Relaxed structures from a DFT study of these cases:
- MoCl5 adsorbed on a full inhibitor layer of methanesulfonic acid (bound by MeSO3H + OH* → CH3SO3* + H2O; 3.6 per nm²) on amorphous Al2O3 with 7.2 OH per nm²
- the reaction [CH3O3S]* + MoCl5 → Cl* + [CH3O3S]MoCl4 at a full inhibitor layer of methanesulfonic acid (bound by MeSO3H + OH* → CH3SO3* + H2O; 3.6 per nm²) on amorphous Al2O3 with 7.2 OH per nm²
- the reaction O-H* + MoCl5 → O-MoCl4* + HCl at a full inhibitor layer of methanesulfonic acid (bound by MeSO3H + OH* → CH3SO3* + H2O; 3.6 per nm²) on amorphous Al2O3 with 7.2 OH per nm²
- the reaction MoCl5 → MoCl4* + Cl* at a full inhibitor layer of methanesulfonic acid (bound by MeSO3H + OH* → CH3SO3* + H2O; 3.6 per nm²) on amorphous Al2O3 with 7.2 OH per nm²
- MoCl5 adsorbed on a full inhibitor layer of methanesulfonic acid (bound by MeSO3H + OH* → CH3SO3* + H2O; 3.6 per nm²), less one molecule per cell, on amorphous Al2O3 with 7.2 OH per nm²
- the reaction MoCl5 → MoCl4* + Cl* at a full inhibitor layer of methanesulfonic acid (bound by MeSO3H + OH* → CH3SO3* + H2O; 3.6 per nm²), less one molecule per cell, on amorphous Al2O3 with 7.2 OH per nm²
- the reaction O-H* + MoCl5 → O-MoCl4* + HCl at a full inhibitor layer of methanesulfonic acid (bound by MeSO3H + OH* → CH3SO3* + H2O; 3.6 per nm²), less one molecule per cell, on amorphous Al2O3 with 7.2 OH per nm²
- the reaction [CH3O3S]* + MoCl5 → Cl* + [CH3O3S]MoCl4 at a full inhibitor layer of methanesulfonic acid (bound by MeSO3H + OH* → CH3SO3* + H2O; 3.6 per nm²), less one molecule per cell, on amorphous Al2O3 with 7.2 OH per nm²

They can include metastable forms and reference structures, such as a clean host or a free molecule. Learned potentials proposed many of the starting structures, and made any amorphous part.

A slab (Al36C3Cl5H20MoO67S3, net moment 1 μB), relaxed in r2SCAN+rVV10 with the first 52 atoms held:
135
Lattice="10.3634 0 0 -0.0736 10.699 0 0 0 27.5" pbc="T T F"
H 0.559 4.656 6
H 9.607 0.713 6.199
H 5.632 10.403 6.731
O 0.467 5.129 6.829
O 9.748 10.666 6.761
H 9.216 6.821 7.071
O 5.081 10.394 7.52
H 5.85 3.325 7.611
H 1.074 0.032 7.696
O 8.667 6.339 7.703
O 9.895 2.857 7.856
O 7.309 9.059 7.923
O 7.394 1.112 8.008
O 5.21 2.731 8.013
O 2.407 3.369 8.13
Al 9.449 4.684 8.081
Al 1.776 5.05 8.104
O 2.843 6.349 8.106
Al 8.641 10.293 8.097
O 1.708 0.529 8.281
Al 1.059 2.227 8.485
Al 5.694 1.061 8.626
O 7.882 4.029 8.639
O 9.609 8.793 8.656
Al 8.473 2.212 8.85
Al 5.698 9.097 8.78
Al 8.071 7.672 8.858
O 3.776 9.044 9.201
Al 3.864 3.176 9.336
O 0.419 4.942 9.326
O 9.387 0.712 9.424
Al 3.141 7.388 9.432
O 4.031 1.361 9.509
O 6.329 7.542 9.528
Al 2.936 10.63 9.5
O 5.972 10.427 9.972
Al 6.879 4.149 10.114
O 0.801 2.328 10.245
O 5.134 4.168 10.174
Al 10.305 8.272 10.16
O 1.593 7.613 10.329
O 9.011 7.104 10.36
O 7.605 2.534 10.503
O 2.728 4.054 10.619
Al 0.226 0.58 10.739
O 4.096 6.629 10.674
Al 0.954 4.024 10.781
O 1.936 10.629 10.955
O 7.274 5.504 11.122
Al 5.875 6.843 11.183
O 9.971 9.604 11.252
Al 4.009 4.947 11.604
Al 5.911 10.107 11.647
Al 8.883 5.93 11.734
O 10.084 4.568 11.966
Al 1.99 7.266 12.041
Al 8.036 1.817 12.097
O 9.756 1.299 12.219
O 6.403 8.446 12.218
O 4.395 10.53 12.524
O 6.884 0.561 12.581
O 2.497 5.667 12.566
O 5.223 5.993 12.629
Al 2.552 10.44 12.64
O 0.336 7.485 12.715
O 4.525 3.585 12.778
O 2.787 8.556 12.932
Al 10.113 9.172 12.912
O 2.309 1.478 13.218
O 7.656 3.092 13.221
O 8.682 5.982 13.534
O 0.94 10.241 13.544
Al 0.422 1.233 13.744
Al 3.524 2.552 13.773
Al 6.039 3.344 13.796
Al 9.679 4.421 13.875
Al 7.117 8.47 13.918
Al 5.365 0.226 14.027
O 8.864 8.665 14.008
Al 2.296 5.437 14.295
Al 5.204 6.151 14.342
O 0.186 2.905 14.381
O 5.056 1.89 14.479
Al 9.982 7.07 14.48
O 0.611 5.553 14.583
O 2.607 3.751 14.736
Al 2.839 8.337 14.695
H 1.659 3.373 14.779
O 6.589 9.984 14.784
O 9.387 0.811 14.909
O 6.04 4.697 14.905
O 3.522 6.648 14.868
O 6.516 7.155 14.875
O 3.83 9.833 14.995
O 1.142 8.087 15.271
O 8.695 4.168 15.434
Al 7.587 5.613 15.535
Al 8 0.066 15.655
Al 9.202 2.494 15.677
O 8.961 6.787 15.939
H 3.775 10.15 15.914
H 0.84 8.638 16.031
O 1.878 1.395 16.054
O 7.633 1.705 16.289
H 7.061 2.179 16.933
H 9.077 7.025 16.872
O 8.044 9.64 17.012
H 1.586 4.217 17.07
O 10.241 2.166 17.223
S 1.353 1.907 17.299
O 7.029 5.615 17.281
O 0.081 9.594 17.295
Cl 4.563 0.983 17.547
H 3.108 3.458 17.635
O 4.713 4.901 17.589
C 2.023 3.47 17.73
Cl 3.049 8.815 17.891
S 6.074 4.73 18.037
S 9.189 9.314 17.963
O 6.563 3.358 18.083
O 1.631 1.012 18.45
O 9.019 7.975 18.469
H 1.728 3.66 18.76
H 9.109 0.767 18.873
Mo 3.397 0.017 19.289
C 8.936 10.459 19.272
H 5.853 6.41 19.649
C 6.199 5.378 19.672
H 7.933 10.289 19.657
H 7.238 5.327 19.989
H 9.686 10.272 20.035
Cl 5.142 9.754 20.22
H 5.564 4.769 20.313
Cl 3.692 1.914 20.564
Cl 1.777 9.854 20.71

A slab (Al36C3H20O67S3), relaxed in r2SCAN+rVV10 with the first 52 atoms held:
129
Lattice="10.3634 0 0 -0.0736 10.699 0 0 0 27.5" pbc="T T F"
H 0.559 4.656 6
H 9.607 0.713 6.199
H 5.632 10.403 6.731
O 0.467 5.129 6.829
O 9.748 10.666 6.761
H 9.216 6.821 7.071
O 5.081 10.394 7.52
H 5.85 3.325 7.611
H 1.074 0.032 7.696
O 8.667 6.339 7.703
O 9.895 2.857 7.856
O 7.309 9.059 7.923
O 7.394 1.112 8.008
O 5.21 2.731 8.013
O 2.407 3.369 8.13
Al 9.449 4.684 8.081
Al 1.776 5.05 8.104
O 2.843 6.349 8.106
Al 8.641 10.293 8.097
O 1.708 0.529 8.281
Al 1.059 2.227 8.485
Al 5.694 1.061 8.626
O 7.882 4.029 8.639
O 9.609 8.793 8.656
Al 8.473 2.212 8.85
Al 5.698 9.097 8.78
Al 8.071 7.672 8.858
O 3.776 9.044 9.201
Al 3.864 3.176 9.336
O 0.419 4.942 9.326
O 9.387 0.712 9.424
Al 3.141 7.388 9.432
O 4.031 1.361 9.509
O 6.329 7.542 9.528
Al 2.936 10.63 9.5
O 5.972 10.427 9.972
Al 6.879 4.149 10.114
O 0.801 2.328 10.245
O 5.134 4.168 10.174
Al 10.305 8.272 10.16
O 1.593 7.613 10.329
O 9.011 7.104 10.36
O 7.605 2.534 10.503
O 2.728 4.054 10.619
Al 0.226 0.58 10.739
O 4.096 6.629 10.674
Al 0.954 4.024 10.781
O 1.936 10.629 10.955
O 7.274 5.504 11.122
Al 5.875 6.843 11.183
O 9.971 9.604 11.252
Al 4.009 4.947 11.604
Al 5.902 10.077 11.637
Al 8.883 5.938 11.735
O 10.069 4.562 11.955
Al 1.974 7.251 12.033
Al 8.058 1.84 12.087
O 9.757 1.296 12.229
O 6.41 8.447 12.223
O 6.891 0.57 12.558
O 2.482 5.654 12.555
O 5.22 5.999 12.635
O 4.434 10.526 12.586
O 0.312 7.467 12.693
Al 2.569 10.428 12.679
O 4.505 3.587 12.771
O 2.776 8.545 12.906
Al 10.108 9.16 12.909
O 2.323 1.46 13.249
O 7.627 3.11 13.186
O 8.657 5.979 13.528
O 0.929 10.231 13.545
Al 0.427 1.223 13.771
Al 3.526 2.552 13.796
Al 6.028 3.416 13.77
Al 5.583 0.388 13.91
Al 9.667 4.41 13.861
Al 7.108 8.488 13.94
O 8.852 8.661 14.002
Al 2.273 5.422 14.285
O 0.19 2.904 14.364
Al 5.168 6.194 14.353
O 5.097 1.947 14.486
Al 9.954 7.052 14.474
O 0.588 5.54 14.56
O 2.595 3.744 14.741
Al 2.747 8.325 14.675
H 1.646 3.358 14.792
O 3.475 6.657 14.847
O 6.609 10.029 14.808
O 6.016 4.738 14.895
O 6.485 7.187 14.893
O 9.401 0.82 14.951
O 3.535 9.828 15.118
O 1.067 8.043 15.25
O 8.667 4.159 15.392
Al 7.572 5.604 15.523
Al 8.027 0.083 15.722
Al 9.235 2.518 15.713
H 3.114 10.403 15.776
O 8.928 6.778 15.932
H 0.765 8.617 16.001
O 1.878 1.371 16.168
O 7.64 1.722 16.324
H 6.957 2.205 16.835
H 9.075 6.991 16.868
H 1.901 4.205 17.053
O 8.154 9.681 17.087
O 10.259 2.353 17.207
O 7.05 5.491 17.279
O 0.205 9.51 17.253
S 1.347 1.925 17.417
O 4.614 5.403 17.434
H 3.244 3.258 17.74
O 5.932 3.35 17.706
C 2.172 3.442 17.775
S 5.849 4.796 17.869
S 9.33 9.265 17.966
O 9.114 7.917 18.432
O 1.469 1.101 18.582
H 1.862 3.741 18.774
H 9.361 0.679 18.977
C 9.224 10.354 19.339
C 6.059 5.137 19.588
H 6.034 6.216 19.723
H 8.276 10.153 19.834
H 7.018 4.732 19.905
H 10.069 10.141 19.99
H 5.241 4.658 20.122

A slab (Al36C3H20O67S3), relaxed in r2SCAN+rVV10 with the first 52 atoms held:
129
Lattice="10.3634 0 0 -0.0736 10.699 0 0 0 27.5" pbc="T T F"
H 0.559 4.656 6
H 9.607 0.713 6.199
H 5.632 10.403 6.731
O 0.467 5.129 6.829
O 9.748 10.666 6.761
H 9.216 6.821 7.071
O 5.081 10.394 7.52
H 5.85 3.325 7.611
H 1.074 0.032 7.696
O 8.667 6.339 7.703
O 9.895 2.857 7.856
O 7.309 9.059 7.923
O 7.394 1.112 8.008
O 5.21 2.731 8.013
O 2.407 3.369 8.13
Al 9.449 4.684 8.081
Al 1.776 5.05 8.104
O 2.843 6.349 8.106
Al 8.641 10.293 8.097
O 1.708 0.529 8.281
Al 1.059 2.227 8.485
Al 5.694 1.061 8.626
O 7.882 4.029 8.639
O 9.609 8.793 8.656
Al 8.473 2.212 8.85
Al 5.698 9.097 8.78
Al 8.071 7.672 8.858
O 3.776 9.044 9.201
Al 3.864 3.176 9.336
O 0.419 4.942 9.326
O 9.387 0.712 9.424
Al 3.141 7.388 9.432
O 4.031 1.361 9.509
O 6.329 7.542 9.528
Al 2.936 10.63 9.5
O 5.972 10.427 9.972
Al 6.879 4.149 10.114
O 0.801 2.328 10.245
O 5.134 4.168 10.174
Al 10.305 8.272 10.16
O 1.593 7.613 10.329
O 9.011 7.104 10.36
O 7.605 2.534 10.503
O 2.728 4.054 10.619
Al 0.226 0.58 10.739
O 4.096 6.629 10.674
Al 0.954 4.024 10.781
O 1.936 10.629 10.955
O 7.274 5.504 11.122
Al 5.875 6.843 11.183
O 9.971 9.604 11.252
Al 4.009 4.947 11.604
Al 5.898 10.074 11.64
Al 8.885 5.935 11.723
O 10.077 4.577 11.947
Al 1.99 7.248 12.046
Al 8.049 1.851 12.086
O 9.742 1.295 12.202
O 6.41 8.443 12.223
O 6.905 0.559 12.553
O 2.492 5.641 12.589
O 5.222 5.997 12.629
O 4.44 10.538 12.614
O 0.341 7.486 12.711
Al 2.574 10.445 12.678
O 4.5 3.587 12.771
O 2.795 8.551 12.924
Al 10.123 9.17 12.911
O 7.598 3.107 13.189
O 2.328 1.48 13.321
O 8.682 6.016 13.503
O 0.941 10.258 13.523
Al 0.406 1.264 13.723
Al 3.54 2.577 13.832
Al 6.017 3.427 13.801
Al 5.635 0.401 13.914
Al 9.671 4.445 13.868
Al 7.117 8.473 13.936
O 8.863 8.678 14.006
O 0.098 2.914 14.301
Al 2.274 5.378 14.323
Al 5.163 6.195 14.338
O 5.105 1.941 14.494
Al 9.951 7.067 14.478
O 0.595 5.555 14.597
Al 2.758 8.292 14.686
O 6.642 10.013 14.809
O 9.473 0.797 14.946
O 2.86 3.819 14.91
O 5.984 4.752 14.926
O 3.478 6.637 14.883
O 6.475 7.187 14.902
O 3.628 9.719 15.197
O 1.07 8.066 15.268
O 8.632 4.206 15.391
Al 9.198 2.536 15.63
Al 7.524 5.612 15.599
Al 8.094 0.056 15.687
H 2.445 3.556 15.808
O 8.905 6.801 15.939
H 0.806 8.725 15.961
H 3.502 10.089 16.076
O 7.616 1.696 16.176
H 6.967 2.182 16.744
H 9.058 7.118 16.845
O 8.347 9.729 17.085
O 10.095 2.452 17.194
O 2.027 3.283 17.203
H 0.021 5.241 17.238
O 0.422 9.784 17.192
O 6.968 5.554 17.337
O 6.056 3.278 17.507
H 4.251 5.324 17.919
S 9.584 9.417 17.925
S 0.796 3.169 17.994
C 0.162 4.792 18.221
S 6.415 4.479 18.251
O 9.506 8.039 18.345
H 9.575 4.721 18.752
C 4.885 5.173 18.792
H 0.888 5.353 18.807
H 9.546 0.804 18.977
O 0.967 2.526 19.261
H 5.09 6.112 19.3
C 9.432 10.471 19.317
O 7.279 4.293 19.383
H 4.422 4.457 19.467
H 8.49 10.246 19.812
H 10.278 10.267 19.971

A slab (Al36C3Cl5H20MoO67S3, net moment 1 μB), relaxed in r2SCAN+rVV10 with the first 52 atoms held:
135
Lattice="10.3634 0 0 -0.0736 10.699 0 0 0 27.5" pbc="T T F"
H 0.559 4.656 6
H 9.607 0.713 6.199
H 5.632 10.403 6.731
O 0.467 5.129 6.829
O 9.748 10.666 6.761
H 9.216 6.821 7.071
O 5.081 10.394 7.52
H 5.85 3.325 7.611
H 1.074 0.032 7.696
O 8.667 6.339 7.703
O 9.895 2.857 7.856
O 7.309 9.059 7.923
O 7.394 1.112 8.008
O 5.21 2.731 8.013
O 2.407 3.369 8.13
Al 9.449 4.684 8.081
Al 1.776 5.05 8.104
O 2.843 6.349 8.106
Al 8.641 10.293 8.097
O 1.708 0.529 8.281
Al 1.059 2.227 8.485
Al 5.694 1.061 8.626
O 7.882 4.029 8.639
O 9.609 8.793 8.656
Al 8.473 2.212 8.85
Al 5.698 9.097 8.78
Al 8.071 7.672 8.858
O 3.776 9.044 9.201
Al 3.864 3.176 9.336
O 0.419 4.942 9.326
O 9.387 0.712 9.424
Al 3.141 7.388 9.432
O 4.031 1.361 9.509
O 6.329 7.542 9.528
Al 2.936 10.63 9.5
O 5.972 10.427 9.972
Al 6.879 4.149 10.114
O 0.801 2.328 10.245
O 5.134 4.168 10.174
Al 10.305 8.272 10.16
O 1.593 7.613 10.329
O 9.011 7.104 10.36
O 7.605 2.534 10.503
O 2.728 4.054 10.619
Al 0.226 0.58 10.739
O 4.096 6.629 10.674
Al 0.954 4.024 10.781
O 1.936 10.629 10.955
O 7.274 5.504 11.122
Al 5.875 6.843 11.183
O 9.971 9.604 11.252
Al 4.009 4.947 11.604
Al 5.88 10.12 11.627
Al 8.903 5.938 11.714
O 10.05 4.536 11.932
Al 8.056 1.873 12.082
Al 1.962 7.25 12.091
O 9.735 1.304 12.198
O 6.398 8.473 12.165
O 6.867 0.625 12.535
O 2.456 5.617 12.587
O 4.424 10.535 12.577
O 5.23 6.033 12.667
O 0.264 7.421 12.659
Al 2.562 10.402 12.706
O 4.538 3.641 12.775
Al 10.112 9.116 12.917
O 2.72 8.504 13.102
O 7.668 3.185 13.179
O 2.341 1.479 13.27
O 8.599 5.947 13.471
O 0.909 10.246 13.498
Al 0.426 1.244 13.7
Al 3.559 2.58 13.787
Al 6.065 3.506 13.78
Al 9.547 4.33 13.815
Al 7.055 8.571 13.832
Al 5.583 0.446 13.911
O 8.79 8.604 13.972
O 0.111 2.869 14.308
Al 2.147 5.312 14.31
Al 5.02 6.182 14.365
O 5.168 2.034 14.458
Al 9.767 6.968 14.471
O 0.466 5.497 14.595
O 6.659 10.077 14.734
O 9.501 0.731 14.948
O 2.839 3.791 14.867
O 3.346 6.543 14.91
O 6.004 7.571 14.865
O 6.054 4.858 14.968
Al 2.604 8.214 14.958
O 0.809 8.039 15.226
O 8.669 4.029 15.43
Cl 3.611 10.202 15.366
Al 8.094 0.023 15.669
Al 9.307 2.41 15.703
H 2.461 3.306 15.696
H 5.946 7.851 15.817
O 8.572 6.674 15.949
Al 7.543 5.191 15.955
H 0.557 8.639 15.978
O 7.688 1.628 16.264
O 2.089 2.315 16.713
H 8.777 7.055 16.833
H 7.091 1.962 16.982
O 2.767 8.12 16.996
O 8.177 9.549 16.964
H 0.871 4.887 17.066
O 0.211 9.687 17.238
O 10.104 2.409 17.312
O 7.093 4.829 17.622
O 4.677 4.433 17.725
S 1.159 2.666 17.794
Cl 5.722 7.645 17.831
S 9.355 9.266 17.899
C 1.233 4.419 17.984
O 6.256 2.609 18.171
H 2.272 4.68 18.184
S 5.947 4.027 18.254
O 9.279 7.872 18.276
Mo 3.537 8.424 18.501
Cl 4.579 10.453 18.705
H 0.598 4.701 18.822
H 9.202 0.627 18.958
O 1.376 2.024 19.048
C 9.033 10.291 19.283
H 8.023 10.065 19.622
C 6.108 4.474 19.945
Cl 3.5 6.613 19.91
Cl 1.911 9.292 19.872
H 6.001 5.552 20.027
H 9.775 10.065 20.044
H 7.086 4.139 20.284
H 5.313 3.967 20.488

A slab (Al36C3Cl5H20MoO67S3, net moment 1 μB), relaxed in r2SCAN+rVV10 with the first 52 atoms held:
135
Lattice="10.3634 0 0 -0.0736 10.699 0 0 0 27.5" pbc="T T F"
H 0.559 4.656 6
H 9.607 0.713 6.199
H 5.632 10.403 6.731
O 0.467 5.129 6.829
O 9.748 10.666 6.761
H 9.216 6.821 7.071
O 5.081 10.394 7.52
H 5.85 3.325 7.611
H 1.074 0.032 7.696
O 8.667 6.339 7.703
O 9.895 2.857 7.856
O 7.309 9.059 7.923
O 7.394 1.112 8.008
O 5.21 2.731 8.013
O 2.407 3.369 8.13
Al 9.449 4.684 8.081
Al 1.776 5.05 8.104
O 2.843 6.349 8.106
Al 8.641 10.293 8.097
O 1.708 0.529 8.281
Al 1.059 2.227 8.485
Al 5.694 1.061 8.626
O 7.882 4.029 8.639
O 9.609 8.793 8.656
Al 8.473 2.212 8.85
Al 5.698 9.097 8.78
Al 8.071 7.672 8.858
O 3.776 9.044 9.201
Al 3.864 3.176 9.336
O 0.419 4.942 9.326
O 9.387 0.712 9.424
Al 3.141 7.388 9.432
O 4.031 1.361 9.509
O 6.329 7.542 9.528
Al 2.936 10.63 9.5
O 5.972 10.427 9.972
Al 6.879 4.149 10.114
O 0.801 2.328 10.245
O 5.134 4.168 10.174
Al 10.305 8.272 10.16
O 1.593 7.613 10.329
O 9.011 7.104 10.36
O 7.605 2.534 10.503
O 2.728 4.054 10.619
Al 0.226 0.58 10.739
O 4.096 6.629 10.674
Al 0.954 4.024 10.781
O 1.936 10.629 10.955
O 7.274 5.504 11.122
Al 5.875 6.843 11.183
O 9.971 9.604 11.252
Al 4.009 4.947 11.604
Al 5.88 10.12 11.627
Al 8.903 5.938 11.714
O 10.05 4.535 11.931
Al 8.056 1.874 12.082
Al 1.961 7.25 12.09
O 9.734 1.303 12.198
O 6.397 8.474 12.166
O 6.868 0.625 12.535
O 2.456 5.617 12.587
O 4.425 10.536 12.577
O 5.23 6.031 12.666
O 0.264 7.42 12.659
Al 2.561 10.403 12.706
O 4.539 3.642 12.776
Al 10.111 9.115 12.917
O 2.72 8.504 13.1
O 7.668 3.186 13.179
O 2.341 1.479 13.271
O 8.598 5.946 13.47
O 0.908 10.246 13.5
Al 0.424 1.244 13.702
Al 3.559 2.58 13.786
Al 6.065 3.509 13.784
Al 9.543 4.328 13.814
Al 7.056 8.574 13.832
Al 5.584 0.448 13.911
O 8.79 8.602 13.973
O 0.11 2.869 14.308
Al 2.145 5.312 14.309
Al 5.021 6.184 14.365
O 5.168 2.035 14.459
Al 9.765 6.966 14.472
O 0.464 5.495 14.596
O 6.66 10.081 14.737
O 2.838 3.791 14.867
O 3.346 6.543 14.91
O 6.001 7.575 14.86
O 9.498 0.732 14.952
O 6.052 4.86 14.974
Al 2.603 8.214 14.952
O 0.81 8.036 15.227
O 8.667 4.028 15.427
Cl 3.608 10.2 15.362
Al 8.092 0.026 15.678
Al 9.308 2.412 15.706
H 2.455 3.298 15.688
H 5.949 7.844 15.816
O 8.57 6.671 15.949
Al 7.542 5.187 15.963
H 0.559 8.633 15.98
O 7.688 1.63 16.275
O 2.082 2.291 16.693
H 8.775 7.053 16.834
H 7.119 1.952 17.021
O 2.771 8.122 16.997
O 8.173 9.551 16.973
H 0.91 4.88 17.074
O 0.209 9.682 17.24
O 10.106 2.419 17.314
O 7.117 4.815 17.632
S 1.168 2.65 17.786
O 4.714 4.356 17.761
Cl 5.723 7.601 17.814
S 9.352 9.264 17.904
C 1.275 4.401 17.985
H 2.321 4.643 18.174
O 6.348 2.592 18.26
S 5.997 4.003 18.297
O 9.274 7.87 18.282
Mo 3.556 8.423 18.493
Cl 4.64 10.436 18.676
H 0.655 4.69 18.832
H 9.201 0.626 18.964
O 1.386 1.998 19.034
C 9.039 10.289 19.29
H 8.034 10.061 19.639
Cl 3.497 6.615 19.906
Cl 1.951 9.328 19.864
C 6.15 4.51 19.971
H 6.009 5.587 20.016
H 9.791 10.067 20.043
H 7.141 4.221 20.316
H 5.375 3.997 20.537

A slab (Al36C3Cl5H20MoO67S3, net moment 1 μB), relaxed in r2SCAN+rVV10 with the first 52 atoms held:
135
Lattice="10.3634 0 0 -0.0736 10.699 0 0 0 27.5" pbc="T T F"
H 0.559 4.656 6
H 9.607 0.713 6.199
H 5.632 10.403 6.731
O 0.467 5.129 6.829
O 9.748 10.666 6.761
H 9.216 6.821 7.071
O 5.081 10.394 7.52
H 5.85 3.325 7.611
H 1.074 0.032 7.696
O 8.667 6.339 7.703
O 9.895 2.857 7.856
O 7.309 9.059 7.923
O 7.394 1.112 8.008
O 5.21 2.731 8.013
O 2.407 3.369 8.13
Al 9.449 4.684 8.081
Al 1.776 5.05 8.104
O 2.843 6.349 8.106
Al 8.641 10.293 8.097
O 1.708 0.529 8.281
Al 1.059 2.227 8.485
Al 5.694 1.061 8.626
O 7.882 4.029 8.639
O 9.609 8.793 8.656
Al 8.473 2.212 8.85
Al 5.698 9.097 8.78
Al 8.071 7.672 8.858
O 3.776 9.044 9.201
Al 3.864 3.176 9.336
O 0.419 4.942 9.326
O 9.387 0.712 9.424
Al 3.141 7.388 9.432
O 4.031 1.361 9.509
O 6.329 7.542 9.528
Al 2.936 10.63 9.5
O 5.972 10.427 9.972
Al 6.879 4.149 10.114
O 0.801 2.328 10.245
O 5.134 4.168 10.174
Al 10.305 8.272 10.16
O 1.593 7.613 10.329
O 9.011 7.104 10.36
O 7.605 2.534 10.503
O 2.728 4.054 10.619
Al 0.226 0.58 10.739
O 4.096 6.629 10.674
Al 0.954 4.024 10.781
O 1.936 10.629 10.955
O 7.274 5.504 11.122
Al 5.875 6.843 11.183
O 9.971 9.604 11.252
Al 4.009 4.947 11.604
Al 5.91 10.084 11.623
Al 8.892 5.92 11.721
O 10.049 4.5 11.962
Al 1.987 7.259 12.05
Al 8.008 1.857 12.101
O 9.723 1.343 12.198
O 6.377 8.439 12.201
O 4.406 10.583 12.442
O 6.881 0.561 12.596
O 2.465 5.631 12.559
O 5.228 5.983 12.625
O 0.313 7.465 12.682
O 4.515 3.6 12.763
Al 2.582 10.423 12.756
Al 10.111 9.174 12.924
O 2.733 8.553 12.969
O 2.285 1.603 13.215
O 7.635 3.186 13.172
O 8.638 5.973 13.491
Al 0.507 1.407 13.572
O 0.826 10.372 13.578
Al 3.552 2.601 13.805
Al 6.032 3.442 13.788
Al 5.46 0.347 13.874
Al 9.517 4.304 13.874
Al 7.085 8.476 13.901
O 8.816 8.655 13.939
Al 2.221 5.416 14.29
Al 5.127 6.182 14.329
Al 9.943 7.003 14.408
O 5.101 1.946 14.465
O 10.159 2.658 14.542
O 0.528 5.43 14.532
O 3.407 10.153 14.695
O 3.451 6.636 14.806
Al 2.809 8.382 14.808
O 6.333 9.864 14.783
O 2.832 3.833 14.881
O 6.469 7.163 14.877
O 5.942 4.741 14.955
O 1.045 8.065 15.182
O 8.544 4.286 15.409
H 3.168 10.663 15.495
Al 7.502 5.723 15.552
O 8.077 1.201 15.814
H 2.433 3.628 15.754
O 8.935 6.829 15.894
H 0.707 8.672 15.883
Al 8.86 2.696 16.013
Al 7.11 10.547 16.232
H 9.164 7.092 16.799
H 4.877 3.857 16.935
O 0.02 9.882 16.927
Cl 3.614 8.379 17.06
Cl 3.092 1.217 17.214
O 1.685 4.201 17.238
O 8.013 9.346 17.16
O 7.079 5.575 17.341
O 5.665 10.681 17.306
O 10.153 2.653 17.359
O 7.513 3.17 17.549
S 9.384 9.332 17.823
C 5.092 4.06 17.982
S 0.722 3.54 18.072
S 6.818 4.332 18.15
H 4.595 4.971 18.314
H 9.706 5.362 18.321
O 9.633 7.988 18.293
H 4.825 3.215 18.61
Mo 4.485 10.262 18.55
H 2.005 2.012 18.683
H 9.011 0.699 18.825
C 10.213 4.701 19.026
O 1.393 2.666 19.152
C 9.193 10.408 19.2
O 7.13 4.541 19.532
H 0.58 5.266 19.603
Cl 5.667 8.643 19.623
H 9.482 4.192 19.651
Cl 2.477 9.884 19.685
H 10.143 10.431 19.731
H 8.397 10.01 19.827
Cl 5.175 1.158 20.079
